Relaxed crystal structures

Zr2NF2 (P-3m1), relaxed in r2SCAN:
{"group": "P-3m1", "cell": {"a": 3.303, "c": 6.936}, "sites": [["Zr", "2d", "1/3", "2/3", 0.1663], ["N", "1a", 0, 0, 0], ["F", "2d", "1/3", "2/3", 0.6471]]}

Sc2Zr3N5 (I4/mmm), relaxed in r2SCAN:
{"group": "I4/mmm", "cell": {"a": 3.22, "c": 22.727}, "sites": [["Zr", "2a", 0, 0, 0], ["Zr", "4e", 0, 0, 0.3979], ["Sc", "4e", 0, 0, 0.202], ["N", "2b", 0, 0, 0.5], ["N", "4e", 0, 0, 0.1022], ["N", "4e", 0, 0, 0.2997]]}

Y2Zr3C2N3 (I4/mmm), relaxed in r2SCAN:
{"group": "I4/mmm", "cell": {"a": 3.359, "c": 23.855}, "sites": [["Zr", "2a", 0, 0, 0], ["Zr", "4e", 0, 0, 0.4025], ["Y", "4e", 0, 0, 0.1984], ["N", "2b", 0, 0, 0.5], ["C", "4e", 0, 0, 0.0957], ["N", "4e", 0, 0, 0.3041]]}

LuZrN2 (P4/nmm), relaxed in r2SCAN:
{"group": "P4/nmm", "origin": 2, "cell": {"a": 3.29, "c": 18.622}, "sites": [["Zr", "2c", 0.25, 0.25, 0.0607], ["N", "2c", 0.25, 0.25, 0.1841], ["Lu", "2c", 0.25, 0.25, 0.3098], ["N", "2c", 0.25, 0.25, 0.436], ["Lu", "2c", 0.25, 0.25, 0.5632], ["N", "2c", 0.25, 0.25, 0.6934], ["Zr", "2c", 0.25, 0.25, 0.8155], ["N", "2c", 0.25, 0.25, 0.938]]}

LuZrN2 (Pmma), relaxed in r2SCAN:
{"group": "Pmma", "cell": {"a": 4.65, "b": 4.648, "c": 13.961}, "sites": [["Zr", "2e", 0.25, 0, 0.0829], ["N", "2e", 0.25, 0, 0.2466], ["Lu", "2e", 0.25, 0, 0.4151], ["N", "2e", 0.25, 0, 0.5847], ["Lu", "2e", 0.25, 0, 0.7513], ["N", "2e", 0.25, 0, 0.9179], ["N", "2f", 0.25, 0.5, 0.0827], ["Zr", "2f", 0.25, 0.5, 0.2463], ["N", "2f", 0.25, 0.5, 0.4125], ["Lu", "2f", 0.25, 0.5, 0.584], ["N", "2f", 0.25, 0.5, 0.7542], ["Zr", "2f", 0.25, 0.5, 0.9195]]}

LuZrN2 (Pmma), relaxed in PBEsol:
{"group": "Pmma", "cell": {"a": 4.617, "b": 4.617, "c": 23.112}, "sites": [["Zr", "2e", 0.25, 0, 0.0484], ["N", "2e", 0.25, 0, 0.147], ["Lu", "2e", 0.25, 0, 0.2473], ["N", "2e", 0.25, 0, 0.3468], ["Lu", "2e", 0.25, 0, 0.4493], ["N", "2e", 0.25, 0, 0.5515], ["Lu", "2e", 0.25, 0, 0.6522], ["N", "2e", 0.25, 0, 0.7547], ["Zr", "2e", 0.25, 0, 0.8532], ["N", "2e", 0.25, 0, 0.9508], ["N", "2f", 0.25, 0.5, 0.0487], ["Zr", "2f", 0.25, 0.5, 0.1472], ["N", "2f", 0.25, 0.5, 0.2455], ["Lu", "2f", 0.25, 0.5, 0.3476], ["N", "2f", 0.25, 0.5, 0.4489], ["Lu", "2f", 0.25, 0.5, 0.5507], ["N", "2f", 0.25, 0.5, 0.6557], ["Zr", "2f", 0.25, 0.5, 0.7539], ["N", "2f", 0.25, 0.5, 0.8522], ["Zr", "2f", 0.25, 0.5, 0.9502]]}

Y2Zr4C3N3 (P21/m), relaxed in r2SCAN:
{"group": "P2_1/m", "cell": {"a": 6.712, "b": 3.356, "c": 14.293, "beta": 90}, "sites": [["Zr", "2e", 0.1226, 0.25, 0.0815], ["Zr", "2e", 0.6282, 0.25, 0.0814], ["C", "2e", 0.1264, 0.25, 0.242], ["C", "2e", 0.6236, 0.25, 0.2414], ["Y", "2e", 0.1253, 0.25, 0.4137], ["Y", "2e", 0.6247, 0.25, 0.4134], ["N", "2e", 0.1252, 0.25, 0.5898], ["N", "2e", 0.6248, 0.25, 0.5907], ["Zr", "2e", 0.1249, 0.25, 0.7549], ["Zr", "2e", 0.6249, 0.25, 0.7557], ["C", "2e", 0.1267, 0.25, 0.919], ["N", "2e", 0.6232, 0.25, 0.9187]]}

YMgZr3N5 (C2/m), relaxed in PBEsol:
{"group": "C2/m", "cell": {"a": 23.367, "b": 3.242, "c": 6.436, "beta": 98.44}, "sites": [["Zr", "2a", 0, 0, 0], ["Zr", "2c", 0, 0, 0.5], ["N", "4i", 0.4999, 0, 0.2502], ["N", "4i", 0.099, 0, 0.0528], ["N", "4i", 0.0984, 0, 0.5529], ["Zr", "4i", 0.6014, 0, 0.3078], ["Zr", "4i", 0.6017, 0, 0.8011], ["Y", "4i", 0.2025, 0, 0.1154], ["Mg", "4i", 0.1989, 0, 0.5986], ["N", "4i", 0.694, 0, 0.3621], ["N", "4i", 0.695, 0, 0.8445]]}

ScZrN2 (Cmmm), relaxed in PBEsol:
{"group": "Cmmm", "cell": {"a": 4.509, "b": 22.522, "c": 4.511}, "sites": [["Sc", "2a", 0, 0, 0], ["Zr", "2c", 0.5, 0, 0.5], ["N", "2b", 0.5, 0, 0], ["N", "2d", 0, 0, 0.5], ["N", "4i", 0, 0.1007, 0], ["N", "4j", 0, 0.398, 0.5], ["Zr", "4j", 0, 0.1014, 0.5], ["Zr", "4i", 0, 0.3984, 0], ["Sc", "4i", 0, 0.2019, 0], ["Sc", "4j", 0, 0.2983, 0.5], ["N", "4j", 0, 0.2001, 0.5], ["N", "4i", 0, 0.2998, 0]]}

YZr2CN2 (P4/nmm), relaxed in r2SCAN:
{"group": "P4/nmm", "origin": 2, "cell": {"a": 3.34, "c": 14.229}, "sites": [["Zr", "2c", 0.25, 0.25, 0.0817], ["C", "2c", 0.25, 0.25, 0.2401], ["Y", "2c", 0.25, 0.25, 0.4132], ["N", "2c", 0.25, 0.25, 0.5911], ["Zr", "2c", 0.25, 0.25, 0.7555], ["N", "2c", 0.25, 0.25, 0.9184]]}

Y2Zr4C3N3 (P-3m1), relaxed in r2SCAN:
{"group": "P-3m1", "cell": {"a": 3.355, "c": 16.456}, "sites": [["N", "1a", 0, 0, 0], ["Y", "2d", "1/3", "2/3", 0.0868], ["N", "2d", "1/3", "2/3", 0.826], ["Zr", "2c", 0, 0, 0.257], ["C", "2d", "1/3", "2/3", 0.3333], ["Zr", "2d", "1/3", "2/3", 0.5809], ["C", "1b", 0, 0, 0.5]]}

Y2Zr4C3N3 (P3m1), relaxed in r2SCAN:
{"group": "P3m1", "cell": {"a": 3.352, "c": 16.525}, "sites": [["Y", "1a", 0, 0, 0], ["N", "1b", "1/3", "2/3", 0.0874], ["Zr", "1c", "2/3", "1/3", 0.1687], ["C", "1a", 0, 0, 0.2476], ["Zr", "1b", "1/3", "2/3", 0.3294], ["N", "1c", "2/3", "1/3", 0.4065], ["Y", "1a", 0, 0, 0.4984], ["C", "1b", "1/3", "2/3", 0.5907], ["Zr", "1c", "2/3", "1/3", 0.6668], ["C", "1a", 0, 0, 0.7557], ["Zr", "1b", "1/3", "2/3", 0.8303], ["N", "1c", "2/3", "1/3", 0.9142]]}
